Relaxed structures: amorphous SiO2/HfO2 with an oxide layer of 50% Pr and 50% Sc

Each slab has the added oxide between SiO2 below and HfO2 above. Learned potentials melted, quenched and relaxed it. DFT then relaxed only its middle, for up to 12 steps.

A slab (Hf24O108Pr4Sc4Si24), relaxed in r2SCAN:
164
Lattice="10.5 0 0 0 10.5 0 0 0 29" pbc="T T F"
O 5.676 0.878 5.092
O 5.989 3.707 5.224
O 4.788 8.552 5.308
O 7.83 5.786 5.5
O 5.156 6.067 5.855
O -0.001 6.681 5.947
Si 5.198 10.013 5.911
Si 5.959 2.256 5.974
Si 6.423 5.077 6
O 2.629 6.923 5.987
Si 4.192 7.309 6.214
O 8.448 8.192 6.348
O 2.158 2.069 6.369
O 1.403 4.589 6.364
Si 8.938 6.659 6.354
O 8.978 0.225 6.582
O 7.445 2.252 6.598
O 3.774 10.405 6.58
Si 1.363 6.176 6.687
O 10.113 2.678 6.89
O 6.44 9.789 6.932
O 4.737 2.256 7.074
Si 1.163 3.161 7.05
Si 8.029 9.513 7.14
Si 3.377 1.341 7.164
Si 8.837 1.728 7.195
O 6.666 4.734 7.594
O 4.245 7.67 7.812
O 8.926 6.031 7.865
O 1.363 6.406 8.315
O 6.693 7.176 8.435
Si 7.486 5.762 8.549
O 1.645 3.34 8.606
O 2.813 1.052 8.662
O 8.643 1.626 8.802
O 8.263 9.516 8.751
Si 5.213 7.354 9.052
Si 8.867 0.248 9.633
Si 2.396 2.308 9.609
O 10.223 4.421 9.659
Si 0.884 5.58 9.651
O 10.421 10.405 9.96
O 3.794 2.888 10.117
O 7.791 5.383 10.077
O 4.554 6.249 10.052
O 5.428 8.642 10.062
O 2.216 5.156 10.435
O 10.39 6.498 10.709
O 1.371 1.932 10.795
Si 9.257 5.154 10.777
O 8.047 0.517 10.984
Si 0.907 0.431 11.19
Si 3.542 5.667 11.222
O 6.117 2.543 11.322
O 2.23 10.002 11.383
Si 4.53 2.92 11.561
Si 5.768 8.86 11.624
O 5.817 -0.001 11.934
Si 6.909 1.241 11.884
O 4.379 4.494 11.977
O 9.08 4.523 12.192
O 7.02 7.952 12.172
Pr 0.977 8.169 12.333
O 2.899 6.624 12.362
O 0.055 0.118 12.51
O 3.875 1.911 12.598
O 4.556 8.609 12.638
Sc 3.723 10.462 12.972
O 7.575 1.615 13.29
Si 6.892 7.495 13.782
O 2.446 8.984 13.933
O 9.925 8.267 14.042
O 5.625 6.575 14.102
Pr 8.077 3.925 14.167
O 8.129 6.498 14.239
Sc 3.787 7.257 14.158
Pr 9.062 10.469 14.312
O 6.935 8.937 14.541
O 4.229 0.317 15.061
O 10.473 5.829 15.148
Si 9.471 7.089 15.086
O 9.512 2.369 15.182
O 1.014 0.709 15.384
O 3.294 6.04 15.774
Hf 2.452 9.768 15.8
Si 0.418 2.094 15.97
O 6.87 3.128 16.023
O 4.18 8.475 15.966
Hf 5.833 9.883 16.1
O 7.721 0.248 16.208
O 1.471 3.299 16.175
O 1.185 8.274 16.254
Sc 1.493 5.495 16.462
O 8.901 7.634 16.488
Sc 8.112 1.991 17.001
Pr 4.652 3.039 17.047
Hf 4.529 6.946 17.348
O 6.232 8.344 17.448
O 10.316 1.874 17.5
O 5.556 5.224 17.494
O 5.596 0.701 17.641
O 10.317 4.688 17.887
O 2.411 9.943 17.858
O 2.698 4.558 18.024
O 9.736 9.705 18.039
O 2.403 7.058 18.243
Hf 0.924 8.508 18.207
Hf 8.146 8.255 18.269
O 2.945 2.041 18.43
Hf 1.202 3.18 18.501
O 8.122 1.554 19.021
O 5.883 2.894 19.018
O 7.674 6.473 19.027
O 10.04 7.346 19.119
O 4.667 6.729 19.356
Hf 6.185 0.977 19.536
Hf 6.15 5.04 19.462
Hf 9.516 5.485 19.529
Hf 2.622 0.481 19.591
Hf 9.693 0.48 19.578
Hf 2.899 5.69 19.686
O 0.82 1.722 19.879
O 7.897 9.652 19.949
O 4.471 10.325 20.033
O 7.975 4.281 20.125
O 0.999 4.588 20.102
O 1.007 9.63 20.054
O 4.321 4.392 20.192
O 2.679 0.409 21.735
O 6.179 0.413 21.735
O 9.672 0.414 21.736
O 2.68 5.659 21.734
O 6.178 5.662 21.733
O 9.671 5.663 21.734
O 2.684 3.133 21.926
O 6.184 3.136 21.931
O 9.683 3.137 21.931
O 2.684 8.384 21.927
O 6.185 8.386 21.932
O 9.682 8.388 21.931
Hf 0.934 4.25 22.218
Hf 4.434 4.251 22.218
Hf 7.932 4.253 22.221
Hf 0.934 9.5 22.219
Hf 4.435 9.5 22.22
Hf 7.932 9.503 22.223
Hf 2.684 1.664 23.318
Hf 6.184 1.665 23.321
Hf 9.682 1.667 23.32
Hf 2.684 6.913 23.317
Hf 6.184 6.913 23.32
Hf 9.682 6.916 23.319
O 0.93 0.371 23.688
O 4.434 0.37 23.691
O 7.929 0.374 23.695
O 0.936 2.812 23.744
O 4.431 2.812 23.745
O 7.935 2.815 23.747
O 0.93 5.621 23.686
O 4.433 5.62 23.69
O 7.928 5.623 23.693
O 0.936 8.061 23.744
O 4.433 8.062 23.745
O 7.935 8.065 23.747

A slab (Hf24O108Pr4Sc4Si24), relaxed in r2SCAN:
164
Lattice="10.5 0 0 0 10.5 0 0 0 29" pbc="T T F"
O 8.543 4.627 5.233
O 1.223 1.496 5.264
O 0.797 4.043 5.257
O 10.306 6.548 5.255
O 3.434 2.932 5.548
O 5.775 4.204 5.494
O 0.224 9.252 5.593
Si 10.056 5 5.737
Si 1.808 2.898 5.873
Si 1.114 0.074 6.045
Si 7.151 4.893 6.057
O 6.842 6.506 6.089
O 2.092 7.518 6.085
Si 0.482 7.724 6.137
O 2.669 10.062 6.098
O 4.549 8.046 6.395
Si 4.738 3.371 6.451
Si 3.081 8.616 6.733
Si 5.918 7.465 7.026
O 5.706 2.26 7.221
O 0.391 0.531 7.413
O 10.038 4.964 7.368
O 1.788 3.089 7.51
O 7.397 4.171 7.503
O 6.677 8.809 7.508
O 8.363 1.619 7.598
O 4.088 4.281 7.647
O 0.072 7.45 7.712
Si 7.131 2.637 7.988
Si 9.507 0.617 8.221
O 5.611 6.534 8.318
O 2.691 8.867 8.298
O 8.942 9.605 8.325
Si 2.647 4.184 8.383
O 1.87 5.605 8.372
Si 0.286 5.98 8.393
Si 7.537 9.067 8.853
O 6.938 2.621 9.589
O 9.853 1.039 9.748
Si 6.424 6.452 9.721
O 7.517 7.67 9.698
Si 2.898 9.444 9.789
O 6.787 10.128 9.827
O 3.028 3.801 9.882
O 10.286 5.854 9.927
O 7.252 5.15 10.008
O 4.198 10.374 10.079
O 1.485 10.062 10.26
Si 7.444 3.703 10.707
O 3.065 8.092 10.723
O 9.076 3.587 10.774
O 5.245 6.472 10.844
Si 0.103 0.202 10.896
Si 5.616 10.256 10.963
Si 10.075 4.783 11.174
Si 2.571 3.694 11.407
O 1.016 4.091 11.487
Si 4.397 7.607 11.562
O 9.83 9.473 11.605
O 2.943 2.181 11.819
O 5.403 8.834 11.781
O 6.089 0.727 12.125
O 0.561 1.248 12.062
O 6.745 3.621 12.122
O 3.399 4.59 12.47
O 9.537 5.56 12.476
Pr 1.174 8.211 12.638
Si 2.04 1.223 12.739
O 2.702 10.225 12.756
O 3.648 7.117 12.907
Si 3.025 5.716 13.578
O 1.433 5.943 13.675
Pr 8.495 9.692 13.709
Pr 6.363 2.242 13.82
O 0.465 9.982 14.118
O 8.419 1.409 14.262
O 2.059 1.805 14.278
Sc 9.97 5.674 14.376
O 10.043 7.67 14.41
Sc 3.089 10.145 14.714
O 4.529 0.983 14.921
O 7.005 8.367 14.916
O 3.74 5.533 14.978
O 2.458 8.201 15.08
Pr 10.416 1.733 15.477
O 9.783 4.139 15.78
Hf 0.506 8.826 15.765
Hf 3.6 2.383 16.055
O 8.391 6.339 16.127
O 9.351 10.014 16.083
Sc 3.914 7.09 16.186
Si 7.249 7.522 16.235
O 1.81 10.457 16.232
O 5.164 3.48 16.279
O 2.069 3.515 16.662
O 5.898 6.712 16.746
Hf 9.179 5.025 17.523
O 0.461 6.276 17.638
O 7.689 8.402 17.574
O 3.579 8.61 17.603
O 3.56 1.209 17.713
O 7.485 0.982 17.825
Sc 5.65 4.807 17.794
O 0.158 1.043 17.874
O 3.64 5.898 17.854
O 0.419 8.926 17.868
Hf 8.978 10.199 18.09
O 7.575 3.986 18.157
Hf 1.859 4.824 18.177
Hf 2.223 10.03 18.192
O 10.443 3.863 18.601
O 5.303 3.383 19.136
Hf 7.127 2.182 19.291
Hf 0.272 7.51 19.391
Hf 3.899 7.491 19.376
Hf 3.9 2.082 19.49
Hf 0.445 2.17 19.461
O 2.272 3.333 19.476
O 8.993 6.239 19.536
Hf 7.2 7.697 19.497
O 5.502 8.653 19.604
O 5.702 6.131 19.701
O 2.127 8.6 19.687
O 9.025 8.857 19.68
O 2.06 0.806 19.864
O 5.584 0.983 19.93
O 9.041 1.243 19.862
O 1.913 6.086 19.885
O 3.802 2.048 21.523
O 7.307 2.049 21.523
O 0.295 2.052 21.529
O 0.305 7.304 21.537
O 3.811 7.303 21.529
O 7.306 7.301 21.532
O 0.302 4.778 21.727
O 3.806 4.775 21.714
O 7.305 4.774 21.723
O 0.3 10.023 21.729
O 3.801 10.023 21.722
O 7.305 10.02 21.725
Hf 2.051 0.64 22.012
Hf 5.554 0.637 22.006
Hf 9.051 0.641 22.013
Hf 2.056 5.894 22.013
Hf 5.556 5.892 22.011
Hf 9.053 5.893 22.019
Hf 0.301 3.305 23.113
Hf 3.804 3.305 23.105
Hf 7.302 3.301 23.11
Hf 0.303 8.556 23.123
Hf 3.804 8.554 23.116
Hf 7.303 8.553 23.119
O 2.051 2.013 23.48
O 5.554 2.009 23.475
O 9.049 2.01 23.486
O 2.057 4.453 23.535
O 5.55 4.451 23.536
O 9.051 4.452 23.543
O 2.062 7.262 23.488
O 5.554 7.259 23.489
O 9.052 7.261 23.494
O 2.053 9.705 23.543
O 5.553 9.703 23.539
O 9.051 9.704 23.547

A slab (Hf24O108Pr4Sc4Si24), relaxed in r2SCAN:
164
Lattice="10.5 0 0 0 10.5 0 0 0 29" pbc="T T F"
O 4.267 8.167 5.117
O 4.216 2.88 5.246
O 5.078 5.465 5.171
O 3.462 0.288 5.36
O 1.594 2.156 5.64
O 9.48 2.924 5.558
O 6.843 3.628 5.61
Si 5.203 6.975 5.797
O 1.657 8.867 5.756
Si 3.172 1.799 5.917
Si 5.261 3.991 5.871
O 6.788 7.422 5.899
Si 3.259 9.254 5.868
O 10.28 0.239 5.993
O 8.656 5.58 6.08
O 9.494 8.159 6.129
Si 0.085 1.847 6.189
Si 8.335 3.964 6.184
Si 0.212 9.227 6.48
Si 8.275 7.118 6.561
O 4.516 6.729 7.236
O 3.715 9.208 7.438
O 3.427 1.845 7.528
O 4.916 3.97 7.483
O 0.013 2.103 7.79
O 8.313 3.641 7.765
O 0.502 9.185 8.098
O 8.092 7.309 8.181
Si 3.869 7.798 8.236
Si 4.4 2.756 8.456
Si 9.313 2.744 8.659
O 2.362 7.375 8.664
O 5.733 1.923 8.851
Si 1.168 8.312 9.249
O 8.358 1.588 9.261
O 3.441 3.224 9.655
Si 8.797 7.18 9.679
O 10.395 7.448 9.698
O 4.669 7.916 9.667
Si 6.87 1.404 9.874
O 10.016 3.418 9.93
O 8.771 5.67 10.331
O 1.783 9.351 10.333
O 6.785 10.362 10.297
O 8.008 8.122 10.7
Si 9.944 4.698 10.916
O 3.402 0.934 10.999
O 0.92 5.29 11.049
Si 3.119 2.566 11.122
O 6.79 2.302 11.231
Si 4.253 7.693 11.225
O 2.921 6.816 11.309
Si 7.732 9.573 11.405
Si 2.592 10.121 11.5
O 9.14 10.307 11.699
O 1.679 2.695 11.763
O 4.345 3.246 11.958
O 3.858 9.137 11.966
Si 1.626 6.269 12.131
O 5.436 7.011 12.106
Pr 10.207 1.681 12.386
Si 5.854 2.91 12.402
O 9.505 4.092 12.363
O 0.545 7.398 12.504
O 6.855 9.431 12.747
O 1.621 10.426 12.763
O 6.662 4.162 13.024
O 2.18 5.615 13.493
O 5.647 1.902 13.671
Sc 8.339 5.067 13.654
Si 5.483 6.668 13.699
Pr 0.293 8.909 14.037
Pr 5.217 10.133 14.019
O 4.716 5.301 14.104
O 6.99 6.624 14.352
O 9.53 0.826 14.521
O 4.561 7.743 14.537
O 8.231 3.764 15.123
Hf 3.107 6.169 15.135
O 8.593 9.02 15.067
O 9.422 6.073 15.23
Pr 5.848 3.572 15.363
O 1.73 7.718 15.476
Si 8.533 0.089 15.558
O 6.93 0.368 15.777
O 1.549 5.101 16.085
Hf 8.045 7.343 16.099
O 3.773 2.367 16.15
O 4.298 10.268 16.404
Sc 1.898 3.211 16.649
Hf 9.341 4.507 16.606
O 4.425 5.09 16.561
O 10.43 2.804 16.968
O 9.206 0.186 17.098
O 9.786 7.872 17.059
Si 3.726 1.084 17.154
Hf 1.039 6.92 17.233
O 7.813 5.771 17.381
Sc 5.993 10.061 17.621
O 2.199 1.172 17.72
O 3.094 6.998 17.731
O 7.364 8.532 17.703
O 8.052 3.436 17.788
O 2.503 4.094 18.286
O 0.112 5.404 18.361
O 4.724 1.151 18.461
Hf 9.168 1.906 18.464
Hf 4.166 5.241 18.476
Hf 9.521 9.194 18.603
O 7.236 0.902 18.676
O 1.067 8.342 18.763
O 5.512 3.672 19.113
O 4.974 8.842 19.093
Hf 7.298 4.834 19.248
O 5.762 6.2 19.189
O 10.356 0.349 19.323
Hf 3.039 8.141 19.442
Hf 1.652 1.139 19.738
O 0.137 2.792 19.652
Sc 6.733 7.924 19.732
Hf 1.238 4.414 19.774
Hf 6.065 1.877 19.856
O 2.869 6.173 20.13
O 8.23 9.334 20.102
O 7.874 2.879 20.171
O 8.145 6.357 20.191
O 2.74 10.005 20.198
O 2.667 2.801 20.291
O 1.513 1.08 21.828
O 6.762 1.077 21.829
O 1.512 4.578 21.83
O 6.76 4.579 21.83
O 1.512 8.079 21.827
O 6.763 8.075 21.828
O 4.04 1.079 22.029
O 9.292 1.076 22.028
O 4.04 4.582 22.028
O 9.29 4.573 22.029
O 4.041 8.079 22.026
O 9.291 8.076 22.026
Hf 2.93 2.83 22.313
Hf 8.179 2.824 22.314
Hf 2.929 6.331 22.313
Hf 8.18 6.325 22.313
Hf 2.93 9.828 22.313
Hf 8.181 9.827 22.313
Hf 0.268 1.074 23.416
Hf 5.515 1.077 23.415
Hf 0.266 4.574 23.416
Hf 5.515 4.579 23.416
Hf 0.265 8.075 23.414
Hf 5.518 8.077 23.415
O 1.564 2.826 23.786
O 4.37 2.831 23.841
O 6.81 2.826 23.785
O 9.622 2.824 23.841
O 1.564 6.329 23.787
O 4.373 6.331 23.84
O 6.814 6.33 23.787
O 9.623 6.325 23.838
O 1.564 9.826 23.786
O 4.372 9.827 23.84
O 6.812 9.83 23.785
O 9.622 9.825 23.84

A slab (Hf24O108Pr4Sc4Si24), relaxed in r2SCAN:
164
Lattice="10.5 0 0 0 10.5 0 0 0 29" pbc="T T F"
O 6.141 0.869 5.205
O 4.824 8.987 5.325
O 6.362 3.542 5.431
O 5.346 5.989 5.383
O 8.602 1.873 5.492
O 3.577 0.885 5.825
Si 7.016 2.098 5.832
Si 4.957 0.007 5.933
O 0.947 1.643 5.965
O 10.083 3.88 5.954
O 9.335 6.486 6.016
Si 5.143 7.518 5.993
O 1.465 5.712 6.059
Si 9.977 2.309 6.3
Si 5.979 4.816 6.361
Si 10.425 5.354 6.511
O 6.708 7.78 6.473
Si 2.174 0.802 6.646
O 1.809 9.721 6.617
Si 7.979 6.825 6.891
O 3.753 7.246 6.856
O 7.331 5.355 7.08
Si 2.366 6.455 7.21
O 6.782 2.084 7.444
O 5.356 10.391 7.53
O 5.014 4.557 7.642
O 9.706 1.882 7.847
O 1.222 7.476 7.755
Si 1.21 9.049 7.965
O 10.347 5.186 8.126
O 2.41 1.189 8.242
O 8.545 7.534 8.211
O 10.334 9.829 8.24
Si 6.513 0.741 8.301
O 2.702 5.34 8.337
O 7.905 10.429 8.32
Si 9.359 0.531 8.681
Si 4.13 4.897 8.958
O 2.12 9.357 9.283
Si 2.332 0.42 9.645
Si 10.438 5.021 9.74
O 6.062 1.115 9.812
Si 8.544 7.402 9.823
O 3.789 3.616 9.868
O 4.812 6.035 9.933
O 9.132 0.999 10.212
O 6.994 7.319 10.205
O 10.138 3.488 10.286
O 9.208 5.951 10.321
O 1.038 1.034 10.377
O 1.282 5.505 10.485
O 3.613 0.562 10.554
O 9.241 8.611 10.592
Si 10.315 1.991 10.865
Si 5.053 1.055 11.082
Si 5.896 6.535 11.071
Si 3.539 3.42 11.48
O 4.866 2.487 11.841
O 2.232 2.64 11.907
O 6.461 5.361 12.014
Sc 9.229 9.973 11.982
O 3.313 4.952 12.127
Si 1.735 5.572 12.08
O 5.465 10.406 12.115
O 5.453 7.722 12.18
O 9.935 1.612 12.374
O 1.756 7.154 12.502
Si 5.996 9.106 12.924
O 0.404 9.432 12.922
O 0.659 4.805 12.953
Pr 8.813 5.08 13.005
O 7.608 9.445 13.066
Pr 1.446 1.254 13.545
Si 0.803 7.962 13.55
O 9.93 7.112 13.874
Pr 5.288 5.604 14.176
O 8.484 3.45 14.442
O 5.41 9.042 14.434
O 7.631 6.56 14.561
O 4.051 3.443 14.711
O 3.134 5.984 14.924
O 0.922 2.919 15.007
O 1.499 8.241 14.972
O 9.836 0.653 15.206
O 2.376 0.136 15.329
O 5.638 1.079 15.288
Si 8.97 7.073 15.345
Hf 2.371 4.195 15.544
Pr 7.631 10.316 15.542
Hf 9.516 2.551 15.789
Hf 4.187 10.147 15.788
O 9.187 8.605 15.854
O 6.114 4.562 16.005
O 9.645 5.928 16.27
Sc 0.576 9.737 16.265
Hf 5.114 2.774 16.389
Sc 2.515 7.186 16.412
O 7.928 1.727 17.014
O 3.962 8.554 16.952
O 3.281 3.397 17.149
O 1.674 5.462 17.075
O 4.345 0.923 17.345
O 7.42 7.159 17.431
O 10.331 3.204 17.472
O 1.046 8.175 17.556
O 4.419 6.076 17.726
Hf 6.46 5.409 17.831
O 0.812 0.28 18.03
Hf 10.16 5.271 18.139
O 5.861 3.434 18.257
O 8.23 4.429 18.462
Sc 2.959 4.835 18.642
Hf 7.649 2.481 18.94
Hf 0.8 2.21 19.04
Hf 4.354 7.731 19.019
O 5.855 9.19 19.019
O 9.327 9.286 19.115
Hf 4.348 0.374 19.216
O 1.16 4.223 19.204
Hf 7.752 8.132 19.152
Hf 0.836 9.077 19.254
O 3.003 9.33 19.352
O 9.527 6.615 19.501
O 6.151 1.278 19.648
O 2.652 1.494 19.638
O 9.476 1.696 19.629
O 2.709 6.61 19.614
O 6.115 6.594 19.617
O 0.821 2.709 21.26
O 4.315 2.712 21.258
O 7.823 2.709 21.257
O 0.82 7.958 21.255
O 4.315 7.961 21.255
O 7.823 7.959 21.253
O 0.824 0.182 21.45
O 4.323 0.186 21.449
O 7.825 5.433 21.445
O 7.824 0.184 21.451
O 0.826 5.431 21.451
O 4.322 5.435 21.45
Hf 2.573 1.303 21.743
Hf 6.074 1.301 21.741
Hf 9.575 1.3 21.743
Hf 9.575 6.55 21.738
Hf 2.573 6.552 21.741
Hf 6.075 6.551 21.736
Hf 0.824 3.965 22.844
Hf 4.323 3.968 22.841
Hf 7.825 3.967 22.838
Hf 0.823 9.214 22.84
Hf 4.322 9.217 22.839
Hf 7.824 9.213 22.838
O 2.572 2.676 23.215
O 6.072 2.676 23.209
O 9.574 2.673 23.213
O 2.571 7.925 23.211
O 6.073 7.925 23.204
O 9.573 7.922 23.207
O 2.576 5.118 23.271
O 6.076 5.116 23.265
O 9.572 5.116 23.267
O 2.574 10.367 23.269
O 6.073 10.365 23.268
O 9.574 10.364 23.27

A slab (Hf24O108Pr4Sc4Si24), relaxed in r2SCAN:
164
Lattice="10.5 0 0 0 10.5 0 0 0 29" pbc="T T F"
O 1.266 4.502 5.168
O 9.204 5.132 5.344
O 0.423 7.21 5.276
O 2.024 1.841 5.493
O 6.231 4.824 5.532
O 7.524 7.031 5.601
O 1.295 9.807 5.561
Si 0.225 5.643 5.732
O 9.134 9.117 5.716
O 6.347 9.361 5.682
O 3.734 3.728 5.877
Si 7.704 5.474 5.939
Si 2.143 3.384 5.997
Si 0.193 8.676 6.001
O 3.873 10.435 6.085
Si 2.305 0.413 6.226
Si 7.675 8.526 6.163
Si 4.957 4.532 6.561
Si 5.14 9.681 6.758
O 4.251 5.845 7.199
O 0.579 5.734 7.326
O 1.551 3.405 7.538
O 7.866 5.01 7.487
O 4.654 8.32 7.497
O 0.396 8.59 7.592
O 2.048 0.667 7.81
O 5.615 3.677 7.778
O 7.579 8.41 7.788
O 5.914 10.472 7.959
O 7.849 2.363 8.227
Si 7.139 3.821 8.307
Si 4.088 7.032 8.287
Si 1.022 4.642 8.45
O 2.556 7.418 8.637
Si 7.001 9.549 8.783
Si 1.189 8.236 8.941
O 8.149 0.048 9.35
Si 2.046 0.596 9.418
O 10.178 4.69 9.354
O 5.263 6.564 9.363
O 2.261 4.836 9.517
O 8.215 6.63 9.527
Si 7.629 1.559 9.642
O 6.903 4.488 9.802
O 1.502 9.577 9.834
O 0.246 7.324 9.877
O 3.529 0.725 10.01
O 6.074 1.555 10.048
Si 6.727 6.098 10.003
O 1.004 1.671 10.083
Si 9.654 6.087 10.065
O 6.28 8.88 10.095
O 4.122 3.182 10.552
O 8.461 2.372 10.721
Si 4.643 1.656 10.796
Si 2.969 4.254 10.878
O 6.687 6.698 11.535
O 9.627 5.786 11.599
Si 6.066 8.256 11.616
Si 0.931 2.159 11.659
O 3.65 5.453 11.698
O 1.857 3.501 11.804
O 4.503 7.931 12.019
O 4.806 1.184 12.306
Si 8.447 2.657 12.328
O 10.095 2.729 12.458
O 1.362 0.969 12.615
Pr 0.94 9.164 12.563
Si 3.714 6.702 12.738
O 6.724 9.203 12.692
O 7.85 4.076 12.87
O 7.714 1.452 13.039
O 2.245 7.232 13.064
Hf 8.93 6.145 13.398
Sc 6.116 0.391 13.547
O 9.905 7.84 13.645
O 4.468 6.081 14.118
Sc 6.43 4.531 14.216
O 10.123 5.205 14.548
O 7.23 6.334 14.506
Pr 0.859 3.006 14.644
O 4.644 3.571 14.662
O 1.605 9.378 14.664
O 2.274 4.892 14.886
Si 3.833 4.908 15.146
Pr 1.094 6.964 15.167
O 4.88 9.69 15.182
O 6.638 1.211 15.525
O 2.665 1.644 15.583
O 9.485 2.46 15.632
Hf 2.893 10.121 15.935
O 7.061 4.291 16.061
Hf 7.856 2.474 16.576
Sc 4.143 2.556 16.589
Sc 7.074 6.513 16.575
O 2.748 7.739 16.634
Hf 6.189 10.062 16.608
O 4.189 4.808 16.744
O 7.403 8.48 16.662
O 4.491 0.708 17.27
O 1.807 10.315 17.529
O 8.298 0.627 17.719
O 1.518 5.048 17.751
O 8.655 6.322 17.773
O 5.858 2.804 18.035
O 5.474 6.572 18.099
Hf 2.329 6.823 18.319
O 8.544 3.247 18.387
O 5.754 9.691 18.616
O 3.529 2.959 18.739
O 0.73 7.979 18.706
Pr 8.866 8.664 18.68
Hf 5.062 4.63 18.759
Hf 5.106 1.198 19.188
Hf 8.724 4.986 19.226
O 0.314 2.482 19.332
Hf 1.676 3.834 19.328
Hf 1.78 9.685 19.337
Hf 8.992 1.502 19.381
O 3.291 8.214 19.446
Hf 5.416 8.026 19.614
O 3.418 5.431 19.73
O 6.804 5.044 19.811
O 10.321 10.459 19.793
O 3.432 0.355 19.915
O 0.073 5.28 19.911
O 7.261 7.749 19.907
O 7.013 0.995 19.977
O 1.732 4.069 21.482
O 5.236 4.061 21.485
O 8.732 4.065 21.482
O 1.727 9.316 21.481
O 5.234 9.312 21.487
O 8.724 9.315 21.485
O 1.733 1.34 21.683
O 5.233 1.337 21.69
O 8.731 1.34 21.686
O 1.731 6.592 21.667
O 5.23 6.586 21.675
O 8.728 6.589 21.672
Hf 3.481 0.225 21.977
Hf 6.981 0.223 21.978
Hf 10.48 0.225 21.971
Hf 3.478 5.473 21.965
Hf 6.98 5.47 21.965
Hf 10.479 5.475 21.96
Hf 1.733 2.811 23.067
Hf 5.234 2.808 23.072
Hf 8.734 2.811 23.07
Hf 1.729 8.056 23.061
Hf 5.231 8.053 23.065
Hf 8.729 8.054 23.064
O 3.48 4.099 23.437
O 6.984 4.098 23.44
O 10.482 4.1 23.433
O 3.475 9.344 23.439
O 6.978 9.342 23.445
O 10.476 9.345 23.436
O 3.482 1.659 23.504
O 6.984 1.657 23.506
O 10.484 1.659 23.498
O 3.477 6.904 23.491
O 6.979 6.902 23.492
O 10.48 6.904 23.487

A slab (Hf24O108Pr4Sc4Si24), relaxed in r2SCAN:
164
Lattice="10.5 0 0 0 10.5 0 0 0 29" pbc="T T F"
O 4.432 2.27 5.224
O 1.666 3.479 5.341
O 6.175 0.134 5.51
O 7.003 2.709 5.642
O 9.395 3.806 5.568
O 8.606 9.774 5.893
Si 5.783 1.675 5.951
Si 3.135 2.977 5.957
O 7.207 5.324 6.184
O 6.801 7.912 6.166
O 0.163 8.031 6.216
Si 0.353 3.848 6.293
Si 7.929 3.869 6.295
Si 7.053 9.508 6.336
O 0.58 0.2 6.45
O 3.737 4.37 6.522
Si 10.016 9.482 6.633
O 2.503 6.864 6.669
O 0.433 5.36 6.909
O 2.725 1.775 6.963
Si 6.63 6.561 7.071
Si 0.928 6.899 7.122
Si 3.577 5.791 7.268
O 0.365 2.667 7.439
O 5.041 6.431 7.36
Si 1.262 1.297 7.452
O 5.627 1.62 7.586
O 8.175 3.65 7.881
O 6.676 9.743 7.909
O 9.646 9.429 8.201
O 7.392 6.573 8.516
Si 6.426 0.661 8.643
O 2.892 5.455 8.7
O 0.65 7.372 8.677
O 1.536 0.612 8.881
O 7.923 1.244 8.906
Si 8.017 2.835 9.196
Si 10.224 8.482 9.385
O 9.405 3.057 9.937
O 5.543 0.945 10.024
O 6.716 3.306 10.03
O 4.141 3.443 9.986
Si 7.858 6.715 10.082
Si 3.392 4.907 10.189
O 9.023 7.816 10.178
Si 1.234 0.299 10.442
O 0.559 9.339 10.462
Si 5.37 2.568 10.573
O 4.394 6.029 10.777
O 8.42 5.435 10.944
O 6.616 7.347 10.85
O 0.295 1.356 11.221
Si 9.435 2.206 11.286
O 2.202 4.609 11.253
O 2.461 0.332 11.505
O 8.304 1.123 11.591
Si 5.362 6.886 11.783
O 5.39 2.424 12.169
Si 9.195 4.972 12.333
O 4.844 8.365 12.268
O 9.402 3.343 12.438
O 0.134 5.665 12.424
Pr 6.007 0.009 12.589
Si 1.671 5.175 12.717
Si 2.126 0.356 13.132
O 5.835 6.036 13.051
O 2.541 6.407 13.16
O 7.962 9.285 13.239
Sc 9.098 0.36 13.364
O 8.3 5.266 13.643
O 1.311 9.512 13.575
O 3.636 0.323 13.713
O 1.163 1.511 13.809
Pr 6.415 3.696 13.927
O 1.652 4.021 13.893
O 7.497 1.419 14.019
Pr 3.458 8.143 14.124
Pr 7.761 7.384 14.493
Si 1.352 2.777 14.895
O 5.745 9.964 15.023
O 9.429 0.179 15.322
O 5.018 4.654 15.383
Sc 0.44 9.477 15.522
Sc 4.268 0.631 15.675
Sc 7.375 0.447 15.768
O 2.655 2.266 15.802
O 5.833 7.259 15.793
O 9.72 7.896 15.764
O 0.076 2.993 15.888
O 2.631 9.402 16.005
O 5.892 1.97 16.06
Si 4.766 6.03 16.099
O 3.284 6.719 16.09
Hf 2.494 8.08 17.534
O 7.769 9.113 17.476
O 0.656 9.207 17.538
O 8.019 1.241 17.642
O 7.856 3.722 17.556
O 4.233 0.798 17.701
Hf 9.688 2.572 17.734
O 5.119 5.937 17.684
O 7.965 6.509 17.696
O 0.841 1.287 17.787
O 0.886 6.722 17.771
Hf 2.668 2.273 17.904
Hf 9.59 7.81 17.851
O 4.435 8.566 17.941
Hf 6.224 2.556 18.023
Hf 6.272 7.758 18.038
O 4.331 3.399 18.278
O 1.708 3.909 18.287
O 9.787 4.046 19.114
Hf 8.011 5.106 19.174
Hf 7.911 10.397 19.239
Hf 0.93 5.396 19.257
O 2.493 9.204 19.324
Hf 4.361 10.142 19.319
Hf 0.786 10.415 19.268
Hf 4.615 5.066 19.367
O 9.568 9.212 19.424
O 6.237 9.215 19.53
O 6.191 1.247 19.626
O 6.356 3.983 19.577
O 2.661 1.252 19.734
O 9.62 1.298 19.684
O 2.817 6.215 19.658
O 9.639 6.525 19.695
O 6.218 6.529 19.753
O 0.944 0.091 21.381
O 4.445 0.095 21.381
O 7.951 0.09 21.381
O 0.943 5.34 21.382
O 4.442 5.343 21.38
O 7.951 5.342 21.381
O 0.943 2.619 21.577
O 4.44 2.622 21.574
O 7.941 2.619 21.579
O 0.94 7.869 21.58
O 4.44 7.87 21.577
O 7.937 7.868 21.579
Hf 2.691 1.507 21.864
Hf 6.19 1.509 21.865
Hf 9.692 1.506 21.864
Hf 2.689 6.758 21.866
Hf 6.188 6.758 21.867
Hf 9.689 6.756 21.867
Hf 0.943 4.092 22.966
Hf 4.441 4.093 22.964
Hf 7.944 4.093 22.965
Hf 0.941 9.343 22.966
Hf 4.441 9.344 22.966
Hf 7.941 9.342 22.966
O 2.69 0.138 23.337
O 6.192 0.138 23.335
O 9.693 0.136 23.339
O 2.691 5.388 23.339
O 6.192 5.387 23.336
O 9.693 5.387 23.341
O 2.693 2.947 23.39
O 6.189 2.948 23.39
O 9.692 2.946 23.388
O 2.691 8.198 23.392
O 6.186 8.196 23.394
O 9.688 8.196 23.391
